Relaxed structures: amorphous Ge29As5Se66

A learned potential made each cell by melting and quenching, and DFT then relaxed it at 0 K.

A cell of the glass, with its volume free (As4Ge29Se65), relaxed in r2SCAN+rVV10:
98
Lattice="14.4568 0 0 0 14.4568 0 0 0 14.4568" pbc="T T T"
Se 0.958 7.209 0.001
Ge 0.23 2.718 0.239
Se 10.719 8.801 0.252
Se 5.473 2.525 0.473
Se 13.077 4.411 0.532
Ge 8.506 0.369 1.049
Ge 0.489 9.265 1.023
Se 2.066 3.933 1.095
Ge 7.266 3.859 1.241
Se 13.91 0.789 1.419
Se 2.417 10.607 1.534
As 0.389 5.585 1.74
Se 9.102 2.531 1.903
Ge 4.962 6.558 1.944
Se 10.411 13.662 1.913
Se 2.985 0.062 1.971
Se 5.803 8.819 1.958
Se 6.783 13.755 2.241
Ge 5.145 1.014 2.292
Se 11.384 6.42 2.533
As 11.428 8.811 2.563
Se 6.54 5.165 3.049
Se 13.757 9.318 3.039
Se 3.127 6.588 3.35
Ge 7.799 8.365 3.62
Ge 13.688 1.502 3.68
Ge 4.053 8.991 3.867
Se 4.83 11.855 3.932
Se 8.533 10.755 3.957
Se 11.867 2.957 4.236
Ge 2.737 0.734 4.264
Se 4.844 1.856 4.489
Se 1.167 2.544 4.538
Se 13.077 13.859 4.652
Ge 11.371 6.189 4.9
Ge 2.521 11.376 4.875
Se 9.268 5.081 5.048
Se 9.125 0.303 5.239
Ge 6.588 10.915 5.217
Se 13.104 4.606 5.443
Se 6.083 8.588 5.564
Se 11.528 8.382 5.826
Se 2.228 13.639 5.943
Se 0.816 7.152 6.055
Ge 11.326 14.423 6.133
Se 5.828 5.065 6.177
Ge 8.009 5.479 6.991
Se 3.338 10.354 7.024
Ge 8.701 13.376 7.153
Se 2.736 4.378 7.344
Ge 13.33 7.764 7.275
Se 6.798 12 7.348
Se 10.861 12.363 7.265
As 2.939 1.903 7.541
Se 11.908 1.638 7.733
Ge 1.86 8.648 7.658
Se 8.347 7.532 8.135
Se 5.157 2.062 8.433
As 4.967 4.476 8.355
Se 12.288 5.964 8.494
Se 14.242 9.534 8.526
Se 8.259 3.977 8.833
Se 8.309 0.345 9.023
Se 3.149 7.374 9.175
Se 1.453 1.275 9.33
Ge 1.474 5.522 9.37
Ge 10.558 0.936 9.549
Se 10.939 9.582 9.578
Ge 8.191 6.066 10.002
Se 4.272 12.559 9.952
Ge 11.544 7.367 10.236
Se 11.423 13.585 10.802
Se 10.344 2.873 10.964
Se 6.058 6.028 11.019
Se 6.992 9.717 11.093
Se 2.876 4.607 11.22
Ge 2.219 2.371 11.298
Ge 4.887 10.772 11.407
Se 9.891 6.363 11.593
Se 13.293 7.386 11.839
Se 10.698 10.346 11.793
Ge 3.696 13.646 11.989
Se 4.284 1.428 12.087
Se 3.065 9.4 12.11
Se 0.243 1.797 12.476
Ge 10.586 14.434 12.841
Se 1.599 13.084 12.932
Se 11.328 2.222 13.014
Ge 12.348 9.168 13.035
Se 8.225 0.048 13.17
Ge 6.547 6.652 13.234
Se 7.169 9.017 13.311
Se 5.044 12.16 13.477
Ge 2.769 11.145 13.707
Se 14.021 10.646 13.784
Se 8.302 5.301 14.114
Se 4.457 6.052 14.15
Se 11.473 12.91 14.398

A cell of the glass, with its volume free (As6Ge29Se67), relaxed in r2SCAN+rVV10:
102
Lattice="14.5412 0 0 0 14.5412 0 0 0 14.5412" pbc="T T T"
Se 7.83 6.757 0.065
Se 13.388 7.524 0.08
Se 10.692 12.787 0.161
Ge 1.815 2.937 0.594
Se 5.745 9.724 0.63
Se 9.069 1.648 0.658
Se 7.155 12.674 0.721
Se 14.015 3.393 0.786
Ge 8.242 9.219 0.904
Se 6.091 3.608 0.981
Se 2.058 9.137 1.151
Se 1.754 0.695 1.373
Ge 9.065 13.955 1.413
Ge 0.236 10.617 1.545
Ge 7.031 5.512 1.995
Se 12.453 0.218 2.212
Se 3.002 4.241 2.204
Ge 14.345 1.649 2.394
As 7.637 2.397 2.416
Se 13.102 9.468 2.772
Se 14.08 5.951 2.932
Se 0.79 12.526 2.904
Se 8.769 4.441 3.164
Se 5.396 6.673 3.27
Se 2.359 8.705 3.432
As 4.172 11.691 3.384
Se 4.835 13.965 3.438
Ge 1.233 4.49 3.763
Se 9.141 13.8 3.788
Ge 0.096 8.035 3.895
Se 7.603 9.985 4.198
Ge 11.473 14.105 4.284
Se 0.318 2.43 4.566
Se 10.966 7.709 4.706
As 2.055 11.591 4.758
Ge 6.523 7.961 4.923
Ge 5.623 10.939 5.219
Se 11.673 11.903 5.178
Se 2.526 5.519 5.446
Ge 4.44 14.078 5.766
Se 11.908 1.103 6.016
Se 4.738 8.929 6.149
Se 2.155 13.632 6.116
Se 4.767 1.926 6.247
Se 7.815 6.59 6.338
Se 14.484 8.47 6.251
Ge 12.5 7.152 6.447
Se 13.307 4.915 6.499
Ge 9.579 8.186 6.622
Se 8.717 3.16 6.812
Se 13.241 12.153 6.889
Se 5.949 12.618 6.894
Se 8.681 10.336 7.219
As 0.952 5.524 7.295
Ge 6.632 2.765 7.714
Ge 12.088 14.034 7.772
Se 1.232 3.18 8.025
Se 5.185 4.654 8.108
Ge 3.539 2.948 8.24
Se 9.781 13.66 8.207
Se 11.112 7.579 8.315
Se 2.905 9.553 8.93
As 9.478 2.325 9.068
Se 13.451 0.655 9.31
Se 7.213 1.39 9.517
Se 8.861 10.127 9.56
Se 14.172 7.862 9.68
Se 3.719 1.285 9.911
Ge 9.765 12.283 10.138
Se 9.375 4.415 10.274
Se 2.745 5.8 10.309
Ge 1.858 8.002 10.409
Se 13.175 4.071 10.528
Se 1.029 12.377 10.698
Ge 2.846 10.848 10.906
Se 4.897 11.998 11.223
Se 11.904 12.16 11.153
Ge 13.243 6.336 11.302
Ge 12.449 14.499 11.365
Se 6.008 7.834 11.537
Se 8.203 13.298 11.629
Ge 11.146 3.7 11.735
Se 5.949 4.042 11.663
Se 11.176 7.354 11.722
Ge 4.575 5.968 11.827
Se 10.557 1.321 11.877
Ge 4.295 2.41 12.022
As 3.595 13.756 12.238
Se 2.257 9.136 12.446
Se 2.206 3.282 12.806
Ge 0.593 12.693 13.033
Se 14.072 0.307 13.075
Se 8.869 9.753 13.054
Se 0.147 6.227 13.18
Se 5.275 0.635 13.272
Ge 8.733 12.015 13.564
Ge 5.727 7.806 13.91
Se 10.973 4.401 13.956
Se 13.719 11.052 14.008
Se 3.946 6.251 14.107
Ge 11.043 6.929 14.131
Se 2.713 12.492 14.097

A cell of the glass, with its volume free (As4Ge29Se65), relaxed in r2SCAN+rVV10:
98
Lattice="14.5467 0 0 0 14.5467 0 0 0 14.5467" pbc="T T T"
Se 1.482 4.614 0.028
Ge 13.49 12.054 0.204
Ge 3.28 3.088 0.304
Se 7.665 3.523 0.333
Se 8.607 7.318 0.263
Ge 9.42 5.099 0.413
Ge 0.261 2.648 0.588
Se 13.29 6.359 0.589
Se 2.058 1.108 0.769
Se 5.739 0.405 1.032
Se 0.352 10.288 0.972
Se 10.04 11.127 1.194
As 11.838 8.22 1.306
Ge 4.063 9.806 1.528
Se 9.596 0.374 1.955
Se 13.122 13.602 1.954
Se 4.385 3.911 2.248
Se 6.319 9.802 2.232
Se 3.307 11.961 2.28
Ge 12.674 5.001 2.409
Ge 7.647 7.774 2.407
Ge 10.881 12.994 2.412
Se 10.358 4.455 2.47
Se 2.63 8.209 2.552
Se 13.416 9.567 2.603
Se 13.746 2.919 2.69
Ge 5.108 13.44 2.779
Ge 5.399 1.874 2.878
Se 6.566 6.067 3.641
Ge 8.311 0.158 3.938
Se 7.006 12.67 3.929
Se 3.879 0.479 4.077
Se 9.217 8.519 4.089
Se 7.308 2.296 4.229
Se 12.731 6.235 4.467
Se 10.488 12.213 4.622
As 3.333 8.529 4.813
Se 0.402 0.664 4.976
Se 1.825 4.332 5.099
Se 0.992 11.449 5.199
Ge 8.111 6.816 5.317
As 3.35 11.031 5.382
Se 9.953 14.293 5.625
Se 9.612 5.024 5.697
Ge 0.172 5.891 5.698
Se 1.049 8.26 5.752
Ge 1.346 2.341 6.365
Ge 0.616 13.392 6.527
Se 3.586 1.736 6.991
Se 10.614 8.621 6.968
Se 7.721 11.354 7.085
Se 6.855 7.572 7.166
Se 12.953 12.991 7.36
Ge 8.551 9.173 7.722
Se 3.764 10.227 7.68
Se 10.062 2.078 7.825
Se 13.68 5.706 7.78
Ge 9.196 4.307 7.858
Ge 2.285 8.439 7.948
Se 6.545 0.205 8.241
Se 14.467 2.186 8.243
Se 3.141 6.244 8.155
Se 6.928 3.849 8.346
Se 2.205 13.682 8.279
Se 3.637 3.081 8.943
Ge 8.025 1.852 9.043
Ge 10.578 11.24 8.989
Ge 7.598 12.767 9.014
Ge 1.004 6.123 9.226
Se 10.218 5.507 9.618
Se 1.299 11.98 9.639
Ge 13.574 12.651 9.643
Se 0.771 8.45 9.751
Ge 1.498 2.713 9.927
Se 8.883 9.261 10.116
Se 9.567 13.231 10.159
Se 5.86 12.044 10.455
Se 12.801 0.167 10.591
Se 12.474 10.807 10.568
Se 5.046 8.318 10.75
Ge 6.772 9.968 11.026
Se 0.983 4.724 11.107
Se 8.621 1.999 11.356
Ge 9.138 4.346 11.412
Se 1.95 1.099 11.58
Se 7.179 5.678 11.595
Ge 14.359 0.384 12.33
Se 4.658 2.963 12.915
Se 10.807 4.84 13.051
Ge 5.196 8.41 13.117
Se 0.57 12.872 13.224
Se 7.101 9.831 13.362
Ge 6.178 4.717 13.483
Se 13.137 1.947 13.609
Se 12.081 8.967 13.587
As 11.343 11.26 13.709
Se 3.349 9.709 13.82
Se 4.884 6.479 14.477

A cell of the glass, with its volume free (As6Ge29Se67), relaxed in r2SCAN+rVV10:
102
Lattice="14.5433 0 0 0 14.5433 0 0 0 14.5433" pbc="T T T"
As 6.28 8.476 0.175
Ge 14.244 12.968 0.229
Ge 3.032 7.347 0.439
Se 7.458 3.398 0.471
Ge 13.067 4.596 0.595
Se 1.977 13.431 0.723
Se 6.755 13.898 0.666
Se 10.352 0.785 0.763
Se 3.975 5.189 0.813
Se 10.751 4.983 1.011
Se 13.885 2.441 1.117
Ge 9.596 2.927 1.462
Se 6.003 10.34 1.675
As 0.064 6.137 1.829
Se 9.34 8.347 1.769
Se 13.285 13.134 2.309
Se 13.078 7.878 2.445
Se 3.194 8.142 2.659
Ge 5.477 14.359 2.66
Se 4.467 2.02 2.836
Ge 7.943 9.886 2.92
Ge 4.267 6.058 2.989
As 1.298 12.893 2.969
Se 4.066 12.706 3.404
Se 6.556 6.128 3.598
Se 8.976 11.918 3.565
Se 9.416 3.011 3.861
Se 0.957 0.461 4.078
As 10.19 5.265 4.162
Se 7.123 0.181 4.368
Se 12.607 4.823 4.642
Ge 13.059 7.192 4.717
Se 3.404 4.885 4.866
Se 1.447 9.383 4.881
Ge 5.49 1.759 4.969
Se 7.62 8.943 5.082
Ge 5.624 5.286 5.627
Se 11.734 0.716 5.701
Se 11.381 8.506 5.736
Ge 8.31 11.115 5.721
Se 0.656 7.368 5.765
Se 13.407 11.959 5.851
Ge 2.121 14.528 6.052
Se 6.702 3.321 6.298
Se 9.381 5.305 6.436
Ge 0.887 11.009 6.517
Se 2.843 12.283 6.567
Se 3.886 1.405 6.704
Se 6.522 12.1 6.931
Ge 13.214 13.992 7.062
Ge 13.274 3.804 7.238
Se 5.938 6.867 7.347
Se 10.059 11.553 7.285
Ge 10.903 6.868 7.425
Se 0.607 0.543 7.8
Ge 10.763 1.033 7.872
Se 8.422 0.679 8.066
Se 12.982 6.063 8.275
Ge 8.328 12.835 8.273
Se 0.322 9.549 8.453
Se 11.331 3.178 8.616
Se 2.441 6.439 8.768
Se 11.952 13.905 9.086
Ge 4.782 5.898 9.172
Se 4.262 10.012 9.193
Se 9.699 7.761 9.251
Se 4.868 3.54 9.41
Se 4.891 13.758 9.357
Ge 2.366 8.668 9.522
Se 8.271 4.234 9.739
Se 0.912 3.218 9.817
As 10.071 5.67 10.521
Ge 3.781 11.998 10.509
Se 8.231 12.146 10.538
Ge 0.263 10.745 10.626
Se 1.504 12.731 10.701
Ge 3.003 3.194 10.924
Se 5.856 6.976 10.939
Se 12.505 11 10.864
Ge 0.704 5.391 10.97
Ge 6.398 13.515 11.217
As 6.943 4.886 11.637
Se 1.381 8.939 11.674
Se 7.329 1.056 11.909
Se 3.418 1.115 12.082
Se 2.639 4.921 12.443
Se 11.601 2.919 12.458
Se 8.857 6.051 12.552
Se 4.925 12.225 12.605
Se 13.062 4.751 12.707
Se 7.568 9.582 12.99
Se 13.189 14.12 12.984
Se 11.416 8.176 13.239
Ge 12.335 10.369 13.174
Se 4.163 8.876 13.573
Ge 6.477 1.412 14.097
Se 4.142 2.04 14.085
Se 14.453 10.646 14.137
Se 10.547 11.582 14.136
Ge 12.345 1.434 14.18
Ge 9.59 9.399 14.199
Se 0.74 7.161 14.314

A cell of the glass, with its volume free (As4Ge29Se65), relaxed in r2SCAN+rVV10:
98
Lattice="14.3917 0 0 0 14.3917 0 0 0 14.3917" pbc="T T T"
Se 6.262 13.279 0.038
Ge 4.582 8.171 0.124
Se 2.369 5.428 0.281
Se 8.989 6.126 0.299
Se 13.403 13.525 0.269
Ge 11.178 5.251 0.476
Se 7.29 2.496 0.566
Se 13.951 3.041 0.78
Ge 0.084 5.371 0.843
Se 2.803 1.166 0.955
Se 14.066 9.952 1.912
Se 9.266 9.179 1.992
Ge 13.327 12.099 2.185
Se 3.677 8.496 2.292
Ge 2.502 6.416 2.456
Se 4.881 3.841 2.62
Ge 12.718 3.088 2.801
Se 11.444 5.075 2.841
Se 11.384 1.147 3.008
Se 0.171 6.377 2.991
As 7.577 7.829 3.038
Se 5.752 0.502 3.077
As 3.704 1.8 3.102
Se 11.096 12.254 3.127
Se 0.32 13.485 3.585
Ge 10.491 10.059 3.849
Se 5.548 11.504 3.813
As 7.668 12.652 4.027
Se 3.656 5.138 4.116
Ge 13.148 0.634 4.534
Se 8.046 3.207 4.483
Ge 6.646 9.551 4.535
Ge 13.993 10.202 4.531
Se 14.155 2.79 4.67
Se 8.866 6.923 4.856
Se 11.956 8.725 5.008
Ge 6.592 1.431 5.1
Se 1.259 8.422 5.303
Se 8.664 10.804 5.412
Se 7.631 13.934 6.092
Se 5.511 8.356 6.214
Se 1.932 0.223 6.27
Se 4.972 2.689 6.311
Se 11 4.728 6.422
Ge 8.791 3.877 6.627
Se 12.282 14.352 6.688
Ge 7.596 7.377 6.865
Se 3.455 11.23 7.144
Ge 1.598 9.722 7.209
Se 14.248 5.627 7.525
Se 14.209 11.344 7.453
Ge 3.601 1.23 7.597
Ge 1.721 12.709 7.708
Se 7.339 5.26 7.926
Se 3.801 5.816 8.013
Se 13.135 1.624 8.062
Se 9.221 2.094 8.157
Ge 11.334 3.187 8.215
Se 8.687 8.899 8.246
Se 5.122 14.086 8.55
Ge 1.682 6.396 8.872
Se 12.361 8.062 9.085
Se 2.514 2.581 9.206
Se 1.812 8.702 9.317
Se 10.78 11.219 9.264
As 4.469 3.966 9.416
Ge 13.219 5.892 9.659
Se 1.52 13.347 9.985
Se 11.646 4.252 10.326
Ge 8.841 7.333 10.261
Se 8.085 13.503 10.306
Ge 3.822 13.514 10.459
Se 6.383 7.742 10.68
Ge 11.648 9.549 10.779
Se 4.923 11.44 10.794
Ge 10.235 12.806 10.886
Se 0.804 5.686 10.99
Se 7.784 1.239 11.288
Se 12.149 14.121 11.303
Se 7.768 4.349 11.523
Se 3.921 4.714 11.618
Se 3.925 0.898 12.025
Ge 5.964 5.882 12.007
Se 9.865 8.944 12.128
Se 13.492 10.399 12.085
Se 3.015 8.581 12.787
Ge 4.159 10.669 12.877
Ge 12.458 12.345 12.894
Se 9.976 11.839 13.204
Ge 7.692 0.583 13.599
Ge 8.643 3.994 13.696
Se 10.864 3.154 13.779
Se 12.908 6.545 13.868
Se 2.68 12.11 14.023
Ge 4.049 14.043 14.01
Se 6.038 9.996 14.194
Se 9.783 14.091 14.319
Se 5.712 6.095 14.39

A cell of the glass, with its volume free (As6Ge29Se67), relaxed in r2SCAN+rVV10:
102
Lattice="14.6547 0 0 0 14.6547 0 0 0 14.6547" pbc="T T T"
Se 5.092 1.133 0.033
Se 0.444 2.584 0.258
Se 8.974 0.41 0.364
Se 12.565 14.483 0.44
Ge 8.814 12.693 0.557
Se 2.052 9.711 0.888
Se 8.161 8.82 0.962
Se 5.467 4.785 1.137
Ge 9.663 6.967 1.135
Ge 0.487 11.488 1.24
Se 2 6.003 1.309
Se 1.718 13.575 1.252
Ge 6.846 0.274 1.395
Ge 14.632 0.524 1.386
Se 11.899 7.729 1.51
Se 10.76 11.663 1.463
Ge 4.915 2.63 1.868
Se 6.823 12.592 1.874
Ge 1.331 3.872 2.054
Se 4.909 8.188 2.318
Se 8.546 5.418 2.542
Ge 4.028 6.028 2.579
Se 11.246 2.873 2.675
Se 13.672 11.057 3.054
Se 2.944 2.511 3.152
Se 7.965 9.407 3.219
Se 6.527 1.628 3.314
Ge 9.795 10.96 3.494
Se 3.591 11.53 3.572
Se 14.254 0.679 3.709
Se 14.505 4.627 3.709
Ge 10.333 4.688 3.896
Ge 13.141 2.729 4.039
Ge 3.658 9.189 4.08
Se 1.436 8.397 4.234
Se 3.771 5.286 4.841
Se 11.497 6.484 4.771
Se 11.418 9.932 4.928
As 0.655 10.609 4.889
Se 9.428 12.88 4.904
Se 2.723 0.064 5.541
Se 9.056 3.685 5.721
Ge 3.786 12.59 5.723
Se 4.907 8.964 6.055
Se 6.07 12.691 6.214
Se 13.787 13.169 6.221
Se 12.958 2.904 6.403
Ge 10.179 11.248 6.471
As 4.58 6.678 6.714
Se 14.128 9.456 6.706
Se 8.168 10.125 6.944
Ge 10.359 5.872 7.006
Ge 10.723 2.703 7.13
Ge 1.249 13.767 7.116
Se 8.005 6.51 7.533
Se 10.319 0.406 7.572
Se 2.522 11.771 7.584
Se 6.826 1.736 7.718
Ge 13.471 11.452 7.823
Se 2.509 6.958 8.041
Se 3.645 3.357 8.386
Se 11.258 8.151 8.427
Ge 8.835 8.466 8.486
Se 11.23 11.705 8.547
Ge 5.82 12.499 8.585
Se 0.763 0.589 8.894
Ge 8.398 0.542 8.996
Se 10.796 3.96 9.155
Se 5.208 10.238 9.169
Se 7.996 12.888 9.431
Ge 5.542 2.568 9.538
Se 4.112 13.945 9.495
Ge 3.293 5.374 9.621
Se 13.835 6.43 9.685
Se 0.163 11.492 9.82
Se 5.466 6.171 10.172
As 11.218 1.849 10.376
As 11.666 7.007 10.532
Ge 14.403 13.752 10.456
Se 8.583 8.973 10.792
Se 5.182 0.725 11.011
Se 6.465 4.215 11.003
Se 8.959 1.375 11.139
Ge 6.471 10.041 11.151
Se 12.133 13.666 11.242
Se 1.931 4.764 11.465
Se 1.758 8.624 11.573
Ge 0.453 6.626 11.689
Se 12.2 8.875 12.031
Se 0.698 0.153 12.352
As 6.509 12.198 12.379
Se 12.11 2.674 12.456
Se 3.137 11.755 12.483
Se 5.43 8.735 12.816
Ge 13.042 0.508 12.874
Se 8.685 11.541 13.16
Ge 1.49 10.227 13.299
Se 9.983 6.093 13.593
Se 13.996 5.933 13.661
Ge 12.04 7.298 13.816
Se 14.03 11.235 13.772
As 4.932 10.857 13.877
